Relaxed surfaces of BiTe15Zr8 (Cm)

Miller indices refer to the conventional cell with roughly a = 27.8 Å, b = 16.1 Å, c = 6.9 Å, beta = 90.0°. A slab's termination, or an adsorbate's site, needn't be the most stable one. Unless it was free, the lattice is the bulk crystal's, which may come from another functional.

A (001) slab (4 Bi, 60 Te and 32 Zr atoms), relaxed in RPBE with the first 32 atoms held:
96
Lattice="15.9735 0 0 7.9867 13.9039 0 0 0 25.7995" pbc="T T F"
Te 5.991 2.315 11.223
Te 9.982 2.315 11.223
Te 4.02 5.789 11.248
Te 7.987 5.766 11.213
Te 11.954 5.789 11.248
Te 2.028 2.326 11.318
Te 13.945 2.326 11.318
Te 15.973 5.803 11.284
Te 6.003 9.237 11.279
Te 9.97 9.237 11.279
Te 13.968 9.272 11.274
Te 17.979 9.272 11.274
Te 7.987 12.746 11.342
Te 11.972 12.758 11.291
Te 15.973 12.772 11.25
Te 19.975 12.758 11.291
Bi 9.808 13.876 14.458
Bi 22.138 13.876 14.458
Te 3.943 3.448 14.629
Te 12.03 3.448 14.629
Te 7.987 3.466 14.587
Te 5.981 6.973 14.612
Te 9.992 6.973 14.612
Te 13.985 6.956 14.643
Te 17.962 6.956 14.643
Te 7.987 10.484 14.649
Te 13.915 13.892 14.617
Te 18.032 13.892 14.617
Te 15.973 3.455 14.67
Te 15.973 10.44 14.652
Te 11.954 10.466 14.654
Te 19.993 10.466 14.654
Bi 9.647 13.815 7.39
Bi 22.299 13.815 7.39
Te 3.932 3.419 7.638
Te 12.041 3.419 7.638
Te 7.987 3.462 7.593
Te 13.987 6.943 7.649
Te 17.96 6.943 7.649
Te 5.982 6.974 7.615
Te 9.991 6.974 7.615
Te 7.987 10.516 7.648
Te 13.89 13.891 7.63
Te 18.057 13.891 7.63
Te 15.973 3.411 7.681
Te 15.973 10.43 7.664
Te 11.941 10.473 7.667
Te 20.005 10.473 7.667
Zr 7.987 1.116 9.383
Zr 5.994 4.638 9.385
Zr 9.98 4.638 9.385
Zr 7.987 8.13 9.439
Zr 11.987 8.093 9.445
Zr 19.96 8.093 9.445
Zr 3.997 1.18 9.49
Zr 11.976 1.18 9.49
Zr 13.993 4.649 9.475
Zr 17.954 4.649 9.475
Zr 15.973 8.136 9.47
Zr 13.957 11.577 9.473
Zr 17.99 11.577 9.473
Zr 9.984 11.552 9.566
Zr 21.963 11.552 9.566
Zr 15.973 1.198 9.656
Zr 7.987 1.14 16.382
Zr 5.988 4.638 16.379
Zr 9.985 4.638 16.379
Zr 7.987 8.12 16.426
Zr 11.985 8.112 16.436
Zr 19.962 8.112 16.436
Zr 3.992 1.171 16.471
Zr 11.981 1.171 16.471
Zr 13.987 4.655 16.463
Zr 17.959 4.655 16.463
Zr 15.973 8.133 16.455
Zr 9.978 11.57 16.54
Zr 13.966 11.587 16.456
Zr 17.981 11.587 16.456
Zr 21.969 11.57 16.54
Zr 15.973 1.198 16.627
Te 6 2.328 18.214
Te 9.973 2.328 18.214
Te 4.023 5.799 18.234
Te 7.987 5.773 18.2
Te 11.95 5.799 18.234
Te 15.973 12.782 18.235
Te 2.039 2.353 18.313
Te 13.934 2.353 18.313
Te 15.973 5.813 18.272
Te 6.003 9.238 18.271
Te 9.97 9.238 18.271
Te 13.968 9.279 18.261
Te 17.979 9.279 18.261
Te 7.987 12.737 18.348
Te 11.988 12.764 18.279
Te 19.959 12.764 18.279

A (001) slab (4 Bi, 60 Te and 32 Zr atoms), relaxed in RPBE with the first 48 atoms held:
96
Lattice="15.9735 0 0 7.9867 13.9039 0 0 0 25.7995" pbc="T T F"
Te 2.039 2.353 6.237
Te 13.934 2.353 6.237
Te 7.987 12.737 6.201
Te 6 2.328 6.336
Te 9.973 2.328 6.336
Te 4.023 5.799 6.316
Te 7.987 5.773 6.349
Te 11.95 5.799 6.316
Te 15.973 5.813 6.277
Te 6.003 9.238 6.278
Te 9.97 9.238 6.278
Te 13.968 9.279 6.288
Te 17.979 9.279 6.288
Te 11.988 12.764 6.271
Te 15.973 12.782 6.314
Te 19.959 12.764 6.271
Zr 15.973 1.198 7.923
Zr 9.978 11.57 8.01
Zr 21.969 11.57 8.01
Zr 3.992 1.171 8.079
Zr 11.981 1.171 8.079
Zr 13.987 4.655 8.086
Zr 17.959 4.655 8.086
Zr 7.987 8.12 8.124
Zr 11.985 8.112 8.113
Zr 15.973 8.133 8.094
Zr 19.962 8.112 8.113
Zr 13.966 11.587 8.093
Zr 17.981 11.587 8.093
Zr 7.987 1.14 8.168
Zr 5.988 4.638 8.171
Zr 9.985 4.638 8.171
Te 3.943 3.448 9.921
Te 12.03 3.448 9.921
Te 15.973 3.455 9.879
Te 5.981 6.973 9.938
Te 9.992 6.973 9.938
Te 13.985 6.956 9.906
Te 17.962 6.956 9.906
Te 15.973 10.44 9.897
Te 7.987 10.484 9.901
Te 11.954 10.466 9.896
Te 19.993 10.466 9.896
Te 13.915 13.892 9.933
Te 18.032 13.892 9.933
Te 7.987 3.466 9.962
Bi 9.808 13.876 10.092
Bi 22.138 13.876 10.092
Te 7.987 12.675 15.325
Te 2.103 2.359 15.423
Te 13.871 2.359 15.423
Te 15.973 5.794 15.537
Te 6.006 9.153 15.521
Te 9.967 9.153 15.521
Te 12.023 12.754 15.495
Te 19.924 12.754 15.495
Te 6.035 2.33 15.648
Te 9.938 2.33 15.648
Te 4.051 5.773 15.612
Te 11.923 5.773 15.612
Te 13.968 9.246 15.564
Te 17.979 9.246 15.564
Te 15.973 12.787 15.61
Te 7.987 5.731 15.682
Zr 15.973 1.176 16.954
Zr 9.99 11.527 17.14
Zr 21.956 11.527 17.14
Zr 4.001 1.16 17.306
Zr 11.972 1.16 17.306
Zr 13.992 4.634 17.334
Zr 17.955 4.634 17.334
Zr 7.987 8.11 17.409
Zr 11.99 8.079 17.402
Zr 15.973 8.114 17.368
Zr 19.956 8.079 17.402
Zr 13.964 11.554 17.357
Zr 17.983 11.554 17.357
Zr 7.987 1.099 17.512
Zr 5.99 4.624 17.518
Zr 9.983 4.624 17.518
Te 15.973 3.305 19.053
Te 11.901 10.486 19.122
Te 20.046 10.486 19.122
Te 7.987 10.574 19.092
Te 3.9 3.381 19.189
Te 12.074 3.381 19.189
Te 13.991 6.91 19.181
Te 17.956 6.91 19.181
Te 5.982 6.986 19.248
Te 9.991 6.986 19.248
Te 15.973 10.414 19.17
Te 13.859 13.869 19.203
Te 18.088 13.869 19.203
Te 7.987 3.444 19.305
Bi 9.627 13.826 19.291
Bi 22.32 13.826 19.291

A (001) slab with H added as an adsorbate (4 Bi, 1 H, 60 Te and 32 Zr atoms), relaxed in RPBE with the first 48 atoms held:
97
Lattice="15.9735 0 0 7.9867 13.9039 0 0 0 25.7995" pbc="T T F"
Te 2.039 2.353 6.237
Te 13.934 2.353 6.237
Te 7.987 12.737 6.201
Te 6 2.328 6.336
Te 9.973 2.328 6.336
Te 4.023 5.799 6.316
Te 7.987 5.773 6.349
Te 11.95 5.799 6.316
Te 15.973 5.813 6.277
Te 6.003 9.238 6.278
Te 9.97 9.238 6.278
Te 13.968 9.279 6.288
Te 17.979 9.279 6.288
Te 11.988 12.764 6.271
Te 15.973 12.782 6.314
Te 19.959 12.764 6.271
Zr 15.973 1.198 7.923
Zr 9.978 11.57 8.01
Zr 21.969 11.57 8.01
Zr 3.992 1.171 8.079
Zr 11.981 1.171 8.079
Zr 13.987 4.655 8.086
Zr 17.959 4.655 8.086
Zr 7.987 8.12 8.124
Zr 11.985 8.112 8.113
Zr 15.973 8.133 8.094
Zr 19.962 8.112 8.113
Zr 13.966 11.587 8.093
Zr 17.981 11.587 8.093
Zr 7.987 1.14 8.168
Zr 5.988 4.638 8.171
Zr 9.985 4.638 8.171
Te 3.943 3.448 9.921
Te 12.03 3.448 9.921
Te 15.973 3.455 9.879
Te 5.981 6.973 9.938
Te 9.992 6.973 9.938
Te 13.985 6.956 9.906
Te 17.962 6.956 9.906
Te 15.973 10.44 9.897
Te 7.987 10.484 9.901
Te 11.954 10.466 9.896
Te 19.993 10.466 9.896
Te 13.915 13.892 9.933
Te 18.032 13.892 9.933
Te 7.987 3.466 9.962
Bi 9.808 13.876 10.092
Bi 22.138 13.876 10.092
Te 5.899 2.313 15.479
Te 9.854 2.293 15.534
Te 1.848 2.364 15.468
Te 11.897 12.644 15.464
Te 13.948 2.252 15.627
Te 3.858 5.816 15.635
Te 7.861 5.755 15.562
Te 11.888 5.787 15.626
Te 15.839 5.786 15.644
Te 13.881 9.207 15.64
Te 7.784 12.667 15.604
Te 15.878 12.691 15.608
Te 17.86 9.232 15.689
Te 5.848 9.314 15.708
Te 9.873 9.347 15.662
Te 19.894 12.644 15.676
Zr 3.888 1.135 17.135
Zr 11.826 1.149 17.274
Zr 7.859 8.051 17.326
Zr 7.863 1.105 17.374
Zr 16.009 1.057 17.351
Zr 5.885 4.591 17.395
Zr 9.893 4.608 17.385
Zr 13.892 4.575 17.438
Zr 17.874 4.594 17.391
Zr 11.835 8.105 17.441
Zr 13.861 11.574 17.38
Zr 9.9 11.768 17.403
Zr 15.822 8.078 17.5
Zr 19.85 8.09 17.502
Zr 17.879 11.541 17.471
H 2.044 0.062 17.576
Zr 21.938 11.633 17.613
Te 5.761 0.021 19.122
Te 3.855 3.289 19.128
Te 9.872 0.019 19.2
Te 15.886 3.301 19.224
Te 7.857 3.432 19.177
Te 11.854 3.41 19.197
Te 5.92 6.883 19.221
Te 9.869 6.897 19.206
Te 15.802 10.423 19.249
Te 11.787 10.505 19.217
Te 13.834 6.89 19.263
Te 17.856 6.857 19.265
Te 19.83 10.426 19.324
Te 7.902 10.215 19.36
Bi 13.58 0.103 19.616
Bi 8.438 13.112 19.925

A (001) slab with H added as an adsorbate (4 Bi, 1 H, 60 Te and 32 Zr atoms), relaxed in RPBE with the first 48 atoms held:
97
Lattice="15.9735 0 0 7.9867 13.9039 0 0 0 25.7995" pbc="T T F"
Te 2.039 2.353 6.237
Te 13.934 2.353 6.237
Te 7.987 12.737 6.201
Te 6 2.328 6.336
Te 9.973 2.328 6.336
Te 4.023 5.799 6.316
Te 7.987 5.773 6.349
Te 11.95 5.799 6.316
Te 15.973 5.813 6.277
Te 6.003 9.238 6.278
Te 9.97 9.238 6.278
Te 13.968 9.279 6.288
Te 17.979 9.279 6.288
Te 11.988 12.764 6.271
Te 15.973 12.782 6.314
Te 19.959 12.764 6.271
Zr 15.973 1.198 7.923
Zr 9.978 11.57 8.01
Zr 21.969 11.57 8.01
Zr 3.992 1.171 8.079
Zr 11.981 1.171 8.079
Zr 13.987 4.655 8.086
Zr 17.959 4.655 8.086
Zr 7.987 8.12 8.124
Zr 11.985 8.112 8.113
Zr 15.973 8.133 8.094
Zr 19.962 8.112 8.113
Zr 13.966 11.587 8.093
Zr 17.981 11.587 8.093
Zr 7.987 1.14 8.168
Zr 5.988 4.638 8.171
Zr 9.985 4.638 8.171
Te 3.943 3.448 9.921
Te 12.03 3.448 9.921
Te 15.973 3.455 9.879
Te 5.981 6.973 9.938
Te 9.992 6.973 9.938
Te 13.985 6.956 9.906
Te 17.962 6.956 9.906
Te 15.973 10.44 9.897
Te 7.987 10.484 9.901
Te 11.954 10.466 9.896
Te 19.993 10.466 9.896
Te 13.915 13.892 9.933
Te 18.032 13.892 9.933
Te 7.987 3.466 9.962
Bi 9.808 13.876 10.092
Bi 22.138 13.876 10.092
Te 13.771 2.536 15.212
Te 2.014 2.459 15.331
Te 7.947 12.821 15.26
Te 11.983 12.873 15.285
Te 19.868 12.885 15.333
Te 9.849 2.497 15.449
Te 15.917 5.932 15.39
Te 11.848 5.954 15.449
Te 5.974 9.33 15.403
Te 13.925 9.388 15.422
Te 17.955 9.37 15.414
Te 15.915 12.901 15.433
Te 5.917 2.426 15.516
Te 3.986 5.895 15.465
Te 7.887 5.945 15.535
Te 9.953 9.423 15.468
Zr 15.784 1.359 16.794
Zr 21.934 11.682 17.041
Zr 11.864 1.303 17.11
Zr 3.854 1.12 17.226
Zr 17.961 4.73 17.192
Zr 13.908 4.801 17.151
Zr 15.919 8.209 17.215
Zr 13.992 11.67 17.207
Zr 17.955 11.715 17.196
Zr 10.033 11.862 17.176
Zr 7.861 1.276 17.307
Zr 9.943 4.764 17.311
Zr 19.893 8.241 17.256
Zr 7.945 8.272 17.299
Zr 11.898 8.287 17.277
Zr 5.938 4.752 17.364
H 11.113 13.335 18.072
Te 15.877 3.46 18.915
Te 10.041 0.113 19.018
Te 3.82 3.479 19.049
Te 11.961 3.569 19.004
Te 13.963 7.02 19.025
Te 17.918 7.046 19.03
Te 15.937 10.546 19.015
Te 11.915 10.594 19.035
Te 19.958 10.595 18.992
Te 7.928 10.794 19.008
Te 5.906 0.086 19.067
Bi 13.993 0.121 19.133
Te 7.92 3.577 19.127
Te 5.954 7.115 19.097
Te 9.943 7.123 19.106
Bi 1.193 0.283 19.298

A (001) slab (4 Bi, 60 Te and 32 Zr atoms), relaxed in RPBE with the first 48 atoms held:
96
Lattice="15.9735 0 0 7.9867 13.9039 0 0 0 25.7995" pbc="T T F"
Te 2.039 2.353 6.237
Te 13.934 2.353 6.237
Te 7.987 12.737 6.201
Te 6 2.328 6.336
Te 9.973 2.328 6.336
Te 4.023 5.799 6.316
Te 7.987 5.773 6.349
Te 11.95 5.799 6.316
Te 15.973 5.813 6.277
Te 6.003 9.238 6.278
Te 9.97 9.238 6.278
Te 13.968 9.279 6.288
Te 17.979 9.279 6.288
Te 11.988 12.764 6.271
Te 15.973 12.782 6.314
Te 19.959 12.764 6.271
Zr 15.973 1.198 7.923
Zr 9.978 11.57 8.01
Zr 21.969 11.57 8.01
Zr 3.992 1.171 8.079
Zr 11.981 1.171 8.079
Zr 13.987 4.655 8.086
Zr 17.959 4.655 8.086
Zr 7.987 8.12 8.124
Zr 11.985 8.112 8.113
Zr 15.973 8.133 8.094
Zr 19.962 8.112 8.113
Zr 13.966 11.587 8.093
Zr 17.981 11.587 8.093
Zr 7.987 1.14 8.168
Zr 5.988 4.638 8.171
Zr 9.985 4.638 8.171
Te 3.943 3.448 9.921
Te 12.03 3.448 9.921
Te 15.973 3.455 9.879
Te 5.981 6.973 9.938
Te 9.992 6.973 9.938
Te 13.985 6.956 9.906
Te 17.962 6.956 9.906
Te 15.973 10.44 9.897
Te 7.987 10.484 9.901
Te 11.954 10.466 9.896
Te 19.993 10.466 9.896
Te 13.915 13.892 9.933
Te 18.032 13.892 9.933
Te 7.987 3.466 9.962
Bi 9.808 13.876 10.092
Bi 22.138 13.876 10.092
Te 7.089 11.767 15.283
Te 1.209 1.448 15.384
Te 12.978 1.448 15.375
Te 15.083 4.887 15.489
Te 5.109 8.246 15.48
Te 9.068 8.248 15.47
Te 13.074 8.344 15.515
Te 17.087 8.343 15.518
Te 11.121 11.848 15.456
Te 19.03 11.846 15.45
Te 5.129 1.422 15.61
Te 9.04 1.424 15.597
Te 7.085 4.826 15.633
Te 3.155 4.866 15.573
Te 11.026 4.87 15.556
Te 15.077 11.884 15.568
Zr 15.079 0.27 16.911
Zr 9.093 10.615 17.093
Zr 21.059 10.628 17.099
Zr 3.101 0.252 17.276
Zr 11.07 0.26 17.251
Zr 13.097 3.734 17.277
Zr 17.057 3.73 17.295
Zr 11.097 7.168 17.347
Zr 15.08 7.212 17.318
Zr 13.064 10.647 17.315
Zr 17.085 10.645 17.311
Zr 7.09 7.204 17.359
Zr 19.063 7.171 17.36
Zr 7.087 0.187 17.47
Zr 5.095 3.71 17.477
Zr 9.081 3.718 17.46
Te 15.068 2.4 19.004
Te 7.095 9.66 19.048
Te 11.176 2.475 19.132
Te 13.093 6.001 19.127
Te 17.06 6.002 19.135
Te 15.078 9.503 19.123
Te 11.006 9.573 19.074
Te 19.152 9.584 19.077
Te 3.004 2.477 19.151
Te 5.09 6.083 19.202
Te 9.098 6.078 19.193
Bi 8.743 12.921 19.243
Bi 21.436 12.912 19.248
Te 12.967 12.958 19.162
Te 17.196 12.967 19.154
Te 7.098 2.542 19.259

A (001) slab with N added as an adsorbate (4 Bi, 1 N, 60 Te and 32 Zr atoms), relaxed in RPBE with the first 48 atoms held:
97
Lattice="15.9735 0 0 7.9867 13.9039 0 0 0 25.7995" pbc="T T F"
Te 2.039 2.353 6.237
Te 13.934 2.353 6.237
Te 7.987 12.737 6.201
Te 6 2.328 6.336
Te 9.973 2.328 6.336
Te 4.023 5.799 6.316
Te 7.987 5.773 6.349
Te 11.95 5.799 6.316
Te 15.973 5.813 6.277
Te 6.003 9.238 6.278
Te 9.97 9.238 6.278
Te 13.968 9.279 6.288
Te 17.979 9.279 6.288
Te 11.988 12.764 6.271
Te 15.973 12.782 6.314
Te 19.959 12.764 6.271
Zr 15.973 1.198 7.923
Zr 9.978 11.57 8.01
Zr 21.969 11.57 8.01
Zr 3.992 1.171 8.079
Zr 11.981 1.171 8.079
Zr 13.987 4.655 8.086
Zr 17.959 4.655 8.086
Zr 7.987 8.12 8.124
Zr 11.985 8.112 8.113
Zr 15.973 8.133 8.094
Zr 19.962 8.112 8.113
Zr 13.966 11.587 8.093
Zr 17.981 11.587 8.093
Zr 7.987 1.14 8.168
Zr 5.988 4.638 8.171
Zr 9.985 4.638 8.171
Te 3.943 3.448 9.921
Te 12.03 3.448 9.921
Te 15.973 3.455 9.879
Te 5.981 6.973 9.938
Te 9.992 6.973 9.938
Te 13.985 6.956 9.906
Te 17.962 6.956 9.906
Te 15.973 10.44 9.897
Te 7.987 10.484 9.901
Te 11.954 10.466 9.896
Te 19.993 10.466 9.896
Te 13.915 13.892 9.933
Te 18.032 13.892 9.933
Te 7.987 3.466 9.962
Bi 9.808 13.876 10.092
Bi 22.138 13.876 10.092
Te 1.981 2.399 15.445
Te 11.964 12.648 15.544
Te 7.893 12.668 15.507
Te 5.931 2.273 15.63
Te 9.938 2.305 15.641
Te 13.992 2.268 15.586
Te 7.939 5.729 15.638
Te 3.957 5.767 15.621
Te 11.916 5.796 15.641
Te 15.92 5.798 15.611
Te 5.939 9.156 15.559
Te 17.916 9.231 15.645
Te 13.935 9.251 15.649
Te 15.91 12.728 15.648
Te 19.895 12.721 15.589
Te 9.954 9.334 15.658
Zr 3.706 1.009 17.349
Zr 16.152 1.056 17.328
Zr 11.96 1.181 17.331
Zr 21.924 11.469 17.27
Zr 5.938 4.568 17.445
Zr 13.96 4.613 17.375
Zr 17.929 4.594 17.402
Zr 19.907 8.048 17.446
Zr 7.959 8.093 17.366
Zr 11.884 8.122 17.438
Zr 17.957 11.574 17.435
Zr 7.867 1.104 17.454
Zr 9.944 4.603 17.459
Zr 15.902 8.103 17.466
Zr 13.914 11.561 17.453
Zr 9.908 11.842 17.519
N 1.943 0.05 18.038
Te 5.844 0.004 19.217
Te 3.886 3.342 19.188
Te 11.977 3.404 19.215
Te 15.928 3.368 19.18
Te 5.968 6.912 19.217
Te 9.928 6.947 19.246
Te 13.911 6.887 19.223
Te 17.927 6.89 19.241
Te 7.843 10.391 19.215
Te 15.915 10.408 19.248
Te 19.936 10.413 19.211
Te 18.008 13.899 19.206
Te 7.931 3.437 19.254
Te 11.859 10.473 19.25
Bi 22.009 13.718 19.476
Bi 9.064 13.628 20.132
